Relaxed surfaces of WN4Na6 (P42/nmc)

Miller indices refer to the conventional cell with roughly a = 7.5 Å, c = 5.7 Å. A slab's termination, or an adsorbate's site, needn't be the most stable one. Unless it was free, the lattice is the bulk crystal's, which may come from another functional.

A (100) slab (32 N, 48 Na and 8 W atoms), relaxed in r2SCAN with the first 32 atoms held:
88
Lattice="7.4343 0 0 0 11.4912 0 0 0 29.187" pbc="T T F"
Na 0 2.135 12.735
W 3.717 2.873 12.735
N 2.109 3.881 12.735
N 5.325 3.881 12.735
Na 0 5.007 12.735
Na 0 7.88 12.735
W 3.717 8.618 12.735
N 2.109 9.627 12.735
N 5.325 9.627 12.735
Na 0 10.753 12.735
Na 2.188 0 14.264
Na 5.247 0 14.264
N 3.717 1.864 14.343
Na 2.188 5.746 14.264
Na 5.247 5.746 14.264
N 3.717 7.61 14.343
N 0 1.009 14.844
N 0 6.754 14.844
Na 1.529 2.873 14.923
Na 5.905 2.873 14.923
Na 1.529 8.618 14.923
Na 5.905 8.618 14.923
W 0 0 16.452
Na 3.717 0.738 16.452
Na 3.717 3.611 16.452
N 1.608 4.737 16.452
N 5.827 4.737 16.452
W 0 5.746 16.452
Na 3.717 6.484 16.452
Na 3.717 9.357 16.452
N 1.608 10.483 16.452
N 5.827 10.483 16.452
Na 1.994 0.085 7.053
Na 5.433 0.095 7.062
Na 2.001 5.84 7.062
Na 5.44 5.83 7.053
N 0 0.93 7.607
N 0 6.676 7.607
Na 0.003 3.102 7.753
Na 7.431 8.847 7.753
N 1.56 4.546 8.996
N 5.875 4.544 8.995
N 1.559 10.29 8.995
N 5.874 10.292 8.996
Na 3.717 3.584 9.085
W 0 5.62 9.135
Na 3.717 9.33 9.085
W 0 11.365 9.135
Na 1.558 2.691 10.494
Na 5.877 2.69 10.494
Na 1.557 8.436 10.494
Na 5.877 8.437 10.494
N 0.001 0.841 10.763
N -0.001 6.587 10.763
Na 2.305 5.675 11.079
Na 5.129 5.674 11.079
Na 2.305 11.42 11.079
Na 5.129 11.42 11.079
N 3.717 1.86 11.161
N 3.717 7.606 11.161
N 0 1.013 18.026
N 0 6.758 18.026
Na 1.412 2.944 18.108
Na 6.023 2.944 18.108
Na 1.412 8.69 18.108
Na 6.022 8.689 18.108
N 3.718 2.031 18.424
N 3.716 7.777 18.424
Na 2.16 0.182 18.693
Na 5.275 0.182 18.693
Na 2.16 5.927 18.693
Na 5.274 5.928 18.693
W 3.717 2.999 20.052
Na 0 5.034 20.102
W 3.717 8.744 20.052
Na 0 10.78 20.102
N 2.157 4.072 20.191
N 5.276 4.074 20.192
N 2.158 9.82 20.192
N 5.277 9.818 20.191
Na 3.714 5.517 21.434
Na 3.72 11.262 21.434
N 3.717 1.943 21.58
N 3.717 7.688 21.58
Na 1.716 2.778 22.125
Na 5.711 2.788 22.134
Na 1.723 8.534 22.134
Na 5.719 8.524 22.125

A (110) slab (16 N, 24 Na and 4 W atoms), relaxed in r2SCAN with the first 16 atoms held:
44
Lattice="5.7456 0 0 0 10.5137 0 0 0 25.3337" pbc="T T F"
N 3.881 1.137 11.175
N 1.009 4.12 11.175
N 4.737 6.394 11.175
N 1.864 9.377 11.175
Na 0 0 12.201
Na 2.873 5.257 12.201
Na 2.135 2.628 12.667
Na 5.007 2.628 12.667
Na 0.738 7.885 12.667
Na 3.611 7.885 12.667
Na 2.873 0 13.132
Na 0 5.257 13.132
N 1.009 1.137 14.158
N 3.881 4.12 14.158
N 1.864 6.394 14.158
N 4.737 9.377 14.158
Na 0.57 4.509 7.345
Na 2.303 9.766 7.345
Na 5.268 0.586 8.223
Na 3.351 5.843 8.223
N 1.686 0.982 8.91
N 4.733 4.176 8.942
N 1.187 6.239 8.91
N 3.885 9.433 8.942
Na 2.803 3.072 9.704
Na 0.069 8.329 9.704
Na 0.007 2.29 10.037
Na 2.866 7.547 10.037
W 2.834 0.01 10.067
W 0.039 5.267 10.067
W 5.706 0.01 15.267
Na 2.879 2.29 15.297
W 2.912 5.267 15.267
Na 5.739 7.547 15.297
Na 5.676 3.072 15.63
Na 2.942 8.329 15.63
N 4.558 0.982 16.423
N 1.86 4.176 16.392
N 4.06 6.239 16.423
N 1.012 9.433 16.392
Na 2.395 0.586 17.111
Na 0.478 5.843 17.111
Na 3.442 4.509 17.989
Na 5.176 9.766 17.989

A (101) slab (24 N, 36 Na and 6 W atoms), relaxed in r2SCAN:
66
Lattice="7.4343 0 0 0 9.3958 0 0 0 27.4747" pbc="T T F"
Na 0 1.119 7.273
N 0 7.972 7.476
Na 1.774 4.177 7.805
Na 5.66 4.177 7.805
Na 2.058 8.93 7.867
Na 5.377 8.93 7.867
N 2.087 1.817 8.372
N 5.348 1.817 8.372
Na 3.717 6.508 8.894
N 0 5.184 9.035
W 0 7.095 9.092
W 3.717 2.327 9.209
N 3.717 4.213 9.25
Na 0 2.856 9.613
N 1.645 7.629 9.948
N 5.789 7.629 9.948
Na 1.478 0.608 10.487
Na 5.956 0.608 10.487
Na 2.024 5.283 10.577
Na 5.41 5.283 10.577
Na 3.717 8.428 10.836
N 3.717 1.538 10.944
N 0 1.845 11.911
Na 2.228 2.847 12.292
Na 5.206 2.847 12.292
Na 0 4.272 12.416
Na 1.56 7.553 12.379
Na 5.874 7.553 12.379
N 2.107 5.189 12.991
N 5.327 5.189 12.991
Na 3.717 0.63 13.156
N 3.717 7.699 13.624
W 0 1.175 13.689
W 3.717 5.813 13.785
N 0 8.684 13.85
Na 0 6.357 14.318
N 1.61 1.799 14.483
N 5.824 1.799 14.483
Na 3.717 2.715 15.059
Na 2.157 8.829 15.095
Na 5.278 8.829 15.095
Na 1.489 4.14 15.182
Na 5.945 4.14 15.182
N 3.717 5.142 15.564
N 0 5.449 16.531
Na 0 7.955 16.639
Na 1.693 1.704 16.897
Na 5.741 1.704 16.897
Na 2.239 6.379 16.988
Na 5.195 6.379 16.988
N 2.072 8.754 17.527
N 5.362 8.754 17.527
Na 3.717 4.132 17.862
N 0 2.774 18.225
W 0 4.66 18.265
N 3.717 1.803 18.439
W 3.717 9.288 18.383
Na 0 0.479 18.581
N 1.631 5.171 19.103
N 5.804 5.171 19.103
Na 1.659 7.453 19.607
Na 5.775 7.453 19.607
Na 1.943 2.81 19.67
Na 5.491 2.81 19.67
N 3.717 8.411 19.999
Na 3.717 5.868 20.201

A (001) slab (16 N, 24 Na and 4 W atoms), relaxed in r2SCAN:
44
Lattice="7.4343 0 0 0 7.4343 0 0 0 27.7076" pbc="T T F"
Na 3.717 0 7.426
N 1.677 0 8.701
N 5.757 0 8.701
W 0 0 9.611
Na 2.013 2.132 9.611
Na 5.421 2.132 9.611
Na 2.013 5.302 9.611
Na 5.421 5.302 9.611
Na 3.717 0 10.234
N 0 1.564 10.668
N 0 5.87 10.668
N 3.717 2.128 11.327
N 3.717 5.306 11.327
Na 0 3.717 11.563
Na 1.53 1.518 12.448
Na 5.904 1.518 12.448
W 3.717 3.717 12.36
Na 1.53 5.916 12.448
Na 5.904 5.916 12.448
Na 3.717 0 13.201
N 2.117 3.717 13.382
N 5.317 3.717 13.382
N 1.6 0 14.326
N 5.834 0 14.326
Na 0 3.717 14.507
W 0 0 15.348
Na 2.187 2.199 15.26
Na 5.247 2.199 15.26
Na 2.187 5.235 15.26
Na 5.247 5.235 15.26
Na 3.717 0 16.144
N 0 1.589 16.381
N 0 5.845 16.381
N 3.717 2.153 17.04
N 3.717 5.281 17.04
Na 0 3.717 17.474
Na 1.704 1.585 18.096
Na 5.731 1.585 18.096
W 3.717 3.717 18.096
Na 1.704 5.85 18.096
Na 5.731 5.85 18.096
N 2.04 3.717 19.006
N 5.394 3.717 19.006
Na 0 3.717 20.281
